Relaxed structures: CuGa2 with Pt on 3 of 7 Cu sites and Pb on 3 of 14 Ga sites

The cell and atoms relaxed within their starting symmetry. The learned potential PET-MAD chose the sites of any additives.

The crystal (Cu4Ga11Pb3Pt3), relaxed in r2SCAN:
21
Lattice="6.7529 0.0773 -0.0842 1.437 7.1168 -0.1774 2.6311 2.0371 7.8211" pbc="T T T"
Pb 7.531 4.701 0.405
Pb 4.906 1.762 0.498
Cu 5.367 6.425 0.947
Pb 1.735 1.231 1.441
Ga 4.943 4.158 1.9
Pt 2.93 5.668 2.236
Ga 7.491 7.274 2.624
Ga 2.062 3.472 3.228
Pt 6.748 5.038 3.625
Ga 4.804 6.735 3.614
Ga 6.037 2.463 3.915
Cu 4.23 4.296 4.33
Ga 8.891 5.995 4.746
Ga 3.293 1.852 4.837
Cu 7.839 3.405 5.516
Ga 6.014 5.247 6.044
Ga 8.711 8.17 5.986
Pt 5.24 2.679 6.399
Ga 3.242 4.348 6.609
Cu 2.663 1.962 7.199
Ga 6.163 7.469 7.318
